Relaxed structures: Hf5Ga2N3

One point defect at a time was put into Hf5Ga2N3: Ga-on-N antisite (site 1 of 2); Ga vacancy; Hf vacancy (site 3 of 3). The perfect cell has 40 atoms. Its lattice was held, and the atoms relaxed.

A neutral Ga-on-N antisite (site 1 of 2) in Hf5Ga2N3 (R-3m), 40-atom cell, relaxed in r2SCAN:
{"group": "R-3m", "cell": {"a": 6.382, "c": 49.653}, "sites": [["Ga", "3a", 0, 0, 0], ["Ga", "6c", 0, 0, 0.4059], ["Ga", "18h", 0.0176, 0.5088, 0.4042], ["Hf", "3b", 0, 0, 0.5], ["Hf", "6c", 0, 0, 0.2177], ["Hf", "6c", 0, 0, 0.309], ["Hf", "9d", 0, 0.5, 0.5], ["Hf", "18h", 0.0023, 0.5011, 0.7808], ["Hf", "18h", 0.0234, 0.5117, 0.3051], ["N", "6c", 0, 0, 0.1409], ["N", "9e", 0, 0.5, 0], ["N", "18h", 0.002, 0.501, 0.141]]}

A neutral Ga-on-N antisite (site 1 of 2) in Hf5Ga2N3 (R-3m), 40-atom cell, relaxed in PBEsol:
{"group": "R-3m", "cell": {"a": 6.349, "c": 49.346}, "sites": [["Ga", "3b", 0, 0, 0.5], ["Ga", "6c", 0, 0, 0.0939], ["Ga", "18h", 0.0139, 0.5069, 0.9042], ["Hf", "3a", 0, 0, 0], ["Hf", "6c", 0, 0, 0.1911], ["Hf", "6c", 0, 0, 0.2824], ["Hf", "9e", 0, 0.5, 0], ["Hf", "18h", 0.0019, 0.5009, 0.2812], ["Hf", "18h", 0.0244, 0.5122, 0.8052], ["N", "6c", 0, 0, 0.3594], ["N", "9d", 0, 0.5, 0.5], ["N", "18h", 0.0018, 0.5009, 0.6407]]}

A neutral Ga vacancy in Hf5Ga2N3 (R-3m), 40-atom cell, relaxed in r2SCAN:
{"group": "R3m", "cell": {"a": 6.382, "c": 49.653}, "sites": [["Ga", "3a", 0, 0, 0.0969], ["Ga", "9b", 0.1669, 0.3338, 0.4302], ["Ga", "9b", 0.1706, 0.3412, 0.2366], ["Hf", "3a", 0, 0, 0.1931], ["Hf", "3a", 0, 0, 0.2801], ["Hf", "3a", 0, 0, 0.7192], ["Hf", "3a", 0, 0, 0.8084], ["Hf", "3a", 0, 0, 0.9991], ["Hf", "9b", 0.0007, 0.5004, 0.9996], ["Hf", "9b", 0.1667, 0.3334, 0.1417], ["Hf", "9b", 0.1671, 0.3342, 0.0526], ["Hf", "9b", 0.1693, 0.3386, 0.5261], ["Hf", "9b", 0.1701, 0.3403, 0.6132], ["N", "3a", 0, 0, 0.3588], ["N", "3a", 0, 0, 0.5014], ["N", "3a", 0, 0, 0.6398], ["N", "9b", 0.1672, 0.3343, 0.6922], ["N", "9b", 0.1677, 0.3354, 0.8339], ["N", "9b", 0.1684, 0.3368, 0.9739]]}

A neutral Ga vacancy in Hf5Ga2N3 (R-3m), 40-atom cell, relaxed in PBEsol:
{"group": "R3m", "cell": {"a": 6.349, "c": 49.346}, "sites": [["Ga", "3a", 0, 0, 0.4032], ["Ga", "9b", 0.0007, 0.5003, 0.4032], ["Ga", "9b", 0.0016, 0.5008, 0.5966], ["Hf", "3a", 0, 0, 0.2195], ["Hf", "3a", 0, 0, 0.3072], ["Hf", "3a", 0, 0, 0.5008], ["Hf", "3a", 0, 0, 0.6914], ["Hf", "3a", 0, 0, 0.7812], ["Hf", "9b", 0.0003, 0.5001, 0.6915], ["Hf", "9b", 0.0004, 0.5002, 0.781], ["Hf", "9b", 0.0038, 0.5019, 0.3072], ["Hf", "9b", 0.005, 0.5025, 0.2199], ["Hf", "9b", 0.167, 0.334, 0.8338], ["N", "3a", 0, 0, 0.1408], ["N", "3a", 0, 0, 0.8608], ["N", "3a", 0, 0, 0.9986], ["N", "9b", 0.0009, 0.5004, 0.1408], ["N", "9b", 0.0015, 0.5008, 0.9994], ["N", "9b", 0.0024, 0.5012, 0.8599]]}

A neutral Hf vacancy (site 3 of 3) in Hf5Ga2N3 (R-3m), 40-atom cell, relaxed in r2SCAN:
{"group": "R3m", "cell": {"a": 6.382, "c": 49.653}, "sites": [["Ga", "3a", 0, 0, 0.0962], ["Ga", "3a", 0, 0, 0.9036], ["Ga", "9b", 0.1679, 0.3358, 0.2369], ["Ga", "9b", 0.1774, 0.3548, 0.4286], ["Hf", "3a", 0, 0, 0.1921], ["Hf", "3a", 0, 0, 0.2813], ["Hf", "3a", 0, 0, 0.8084], ["Hf", "3a", 0, 0, 0.9981], ["Hf", "9b", 0.0005, 0.5002, 0.1921], ["Hf", "9b", 0.0052, 0.5026, 0.7187], ["Hf", "9b", 0.1668, 0.3337, 0.6148], ["Hf", "9b", 0.1673, 0.3346, 0.1406], ["Hf", "9b", 0.1688, 0.3375, 0.3349], ["N", "3a", 0, 0, 0.3604], ["N", "3a", 0, 0, 0.4997], ["N", "3a", 0, 0, 0.641], ["N", "9b", 0.1676, 0.3353, 0.8328], ["N", "9b", 0.1687, 0.3375, 0.9745], ["N", "9b", 0.1735, 0.347, 0.6927]]}

A neutral Hf vacancy (site 3 of 3) in Hf5Ga2N3 (R-3m), 40-atom cell, relaxed in PBEsol:
{"group": "R3m", "cell": {"a": 6.349, "c": 49.346}, "sites": [["Ga", "3a", 0, 0, 0.4039], ["Ga", "3a", 0, 0, 0.5963], ["Ga", "9b", 0.0022, 0.5011, 0.5963], ["Ga", "9b", 0.0193, 0.5097, 0.4047], ["Hf", "3a", 0, 0, 0.2185], ["Hf", "3a", 0, 0, 0.3079], ["Hf", "3a", 0, 0, 0.5018], ["Hf", "3a", 0, 0, 0.6915], ["Hf", "9b", 0.0003, 0.5001, 0.2182], ["Hf", "9b", 0.001, 0.5005, 0.6925], ["Hf", "9b", 0.0038, 0.5019, 0.4986], ["Hf", "9b", 0.1668, 0.3337, 0.6413], ["Hf", "9b", 0.1691, 0.3383, 0.1151], ["N", "3a", 0, 0, 0.0002], ["N", "3a", 0, 0, 0.1394], ["N", "3a", 0, 0, 0.8594], ["N", "9b", 0.0019, 0.501, 0.0003], ["N", "9b", 0.0037, 0.5018, 0.8593], ["N", "9b", 0.0123, 0.5061, 0.1403]]}
